Relaxed crystal structures

Nb4C2SCl2 (R3m), relaxed in r2SCAN+rVV10:
{"group": "R3m", "cell": {"a": 3.327, "c": 43.437}, "sites": [["S", "3a", 0, 0, 0], ["Nb", "3a", 0, 0, 0.3743], ["Nb", "3a", 0, 0, 0.2924], ["C", "3a", 0, 0, 0.733], ["C", "3a", 0, 0, 0.6003], ["Nb", "3a", 0, 0, 0.0902], ["Nb", "3a", 0, 0, 0.9098], ["Cl", "3a", 0, 0, 0.4649], ["Cl", "3a", 0, 0, 0.2018]]}

PbBi2Nb2S4 (R-3m), relaxed in r2SCAN+rVV10:
{"group": "R-3m", "cell": {"a": 3.372, "c": 62.398}, "sites": [["Pb", "3a", 0, 0, 0], ["S", "6c", 0, 0, 0.0465], ["Nb", "6c", 0, 0, 0.4045], ["S", "6c", 0, 0, 0.0957], ["Bi", "6c", 0, 0, 0.1429]]}

PbNb2CCl2 (P-3m1), relaxed in r2SCAN+rVV10:
{"group": "P-3m1", "cell": {"a": 3.305, "c": 12.721}, "sites": [["C", "1a", 0, 0, 0], ["Nb", "2d", "1/3", "2/3", 0.0845], ["Cl", "2d", "2/3", "1/3", 0.2263], ["Pb", "1b", 0, 0, 0.5]]}

PbNb2CCl2 (P-3m1), relaxed in r2SCAN+rVV10:
{"group": "P-3m1", "cell": {"a": 3.399, "c": 23.491}, "sites": [["Pb", "2d", "1/3", "2/3", 0.0566], ["Cl", "2d", "2/3", "1/3", 0.199], ["Nb", "2d", "1/3", "2/3", 0.2755], ["C", "2c", 0, 0, 0.3176], ["Nb", "2d", "2/3", "1/3", 0.36], ["Cl", "2d", "1/3", "2/3", 0.4356]]}

InNb2NCl2 (P-3m1), relaxed in PBEsol:
{"group": "P-3m1", "cell": {"a": 3.345, "c": 24.149}, "sites": [["In", "2d", "1/3", "2/3", 0.0557], ["Cl", "2d", "2/3", "1/3", 0.2016], ["Nb", "2d", "1/3", "2/3", 0.2754], ["N", "2c", 0, 0, 0.3152], ["Nb", "2d", "2/3", "1/3", 0.3548], ["Cl", "2d", "1/3", "2/3", 0.4284]]}

PbNb2CF2 (P-3m1), relaxed in PBEsol:
{"group": "P-3m1", "cell": {"a": 3.214, "c": 21.565}, "sites": [["Pb", "2d", "1/3", "2/3", 0.0652], ["F", "2d", "2/3", "1/3", 0.2176], ["Nb", "2d", "1/3", "2/3", 0.2807], ["C", "2c", 0, 0, 0.3308], ["Nb", "2d", "2/3", "1/3", 0.3813], ["F", "2d", "1/3", "2/3", 0.4431]]}

Nb2CCl2 (P-3m1), relaxed in r2SCAN+rVV10:
{"group": "P-3m1", "cell": {"a": 3.148, "c": 9.644}, "sites": [["C", "1a", 0, 0, 0], ["Nb", "2d", "1/3", "2/3", 0.1345], ["Cl", "2c", 0, 0, 0.3197]]}

PbNb2CF2 (P-3m1), relaxed in r2SCAN+rVV10:
{"group": "P-3m1", "cell": {"a": 3.248, "c": 20.287}, "sites": [["Pb", "2d", "1/3", "2/3", 0.0687], ["F", "2d", "2/3", "1/3", 0.215], ["Nb", "2d", "1/3", "2/3", 0.2816], ["C", "2c", 0, 0, 0.3344], ["Nb", "2d", "2/3", "1/3", 0.3876], ["F", "2d", "1/3", "2/3", 0.4523]]}

SnNb2CCl2 (P-3m1), relaxed in PBEsol:
{"group": "P-3m1", "cell": {"a": 3.269, "c": 24.872}, "sites": [["Sn", "2c", 0, 0, 0.0595], ["Cl", "2d", "2/3", "1/3", 0.199], ["Nb", "2d", "1/3", "2/3", 0.2708], ["C", "2c", 0, 0, 0.3143], ["Nb", "2d", "2/3", "1/3", 0.3579], ["Cl", "2d", "1/3", "2/3", 0.4296]]}

SnNb2CCl2 (P-3m1), relaxed in r2SCAN+rVV10:
{"group": "P-3m1", "cell": {"a": 3.3, "c": 24.377}, "sites": [["Sn", "2c", 0, 0, 0.0606], ["Cl", "2d", "2/3", "1/3", 0.2018], ["Nb", "2d", "1/3", "2/3", 0.2755], ["C", "2c", 0, 0, 0.3196], ["Nb", "2d", "2/3", "1/3", 0.3638], ["Cl", "2d", "1/3", "2/3", 0.4373]]}

PbNb2CCl2 (P-3m1), relaxed in r2SCAN+rVV10:
{"group": "P-3m1", "cell": {"a": 3.369, "c": 24.091}, "sites": [["Pb", "2c", 0, 0, 0.0652], ["Cl", "2d", "2/3", "1/3", 0.2045], ["Nb", "2d", "1/3", "2/3", 0.2792], ["C", "2c", 0, 0, 0.321], ["Nb", "2d", "2/3", "1/3", 0.3631], ["Cl", "2d", "1/3", "2/3", 0.4371]]}

PbNb2CCl2 (P-3m1), relaxed in PBEsol:
{"group": "P-3m1", "cell": {"a": 3.29, "c": 24.956}, "sites": [["Pb", "2c", 0, 0, 0.0626], ["Cl", "2d", "2/3", "1/3", 0.2012], ["Nb", "2d", "1/3", "2/3", 0.2727], ["C", "2c", 0, 0, 0.3157], ["Nb", "2d", "2/3", "1/3", 0.3589], ["Cl", "2d", "1/3", "2/3", 0.43]]}

SnNb2CCl2 (P-3m1), relaxed in PBEsol:
{"group": "P-3m1", "cell": {"a": 3.287, "c": 24.512}, "sites": [["Sn", "2d", "1/3", "2/3", 0.0515], ["Cl", "2d", "2/3", "1/3", 0.1956], ["Nb", "2d", "1/3", "2/3", 0.2683], ["C", "2c", 0, 0, 0.3122], ["Nb", "2d", "2/3", "1/3", 0.3562], ["Cl", "2d", "1/3", "2/3", 0.4286]]}
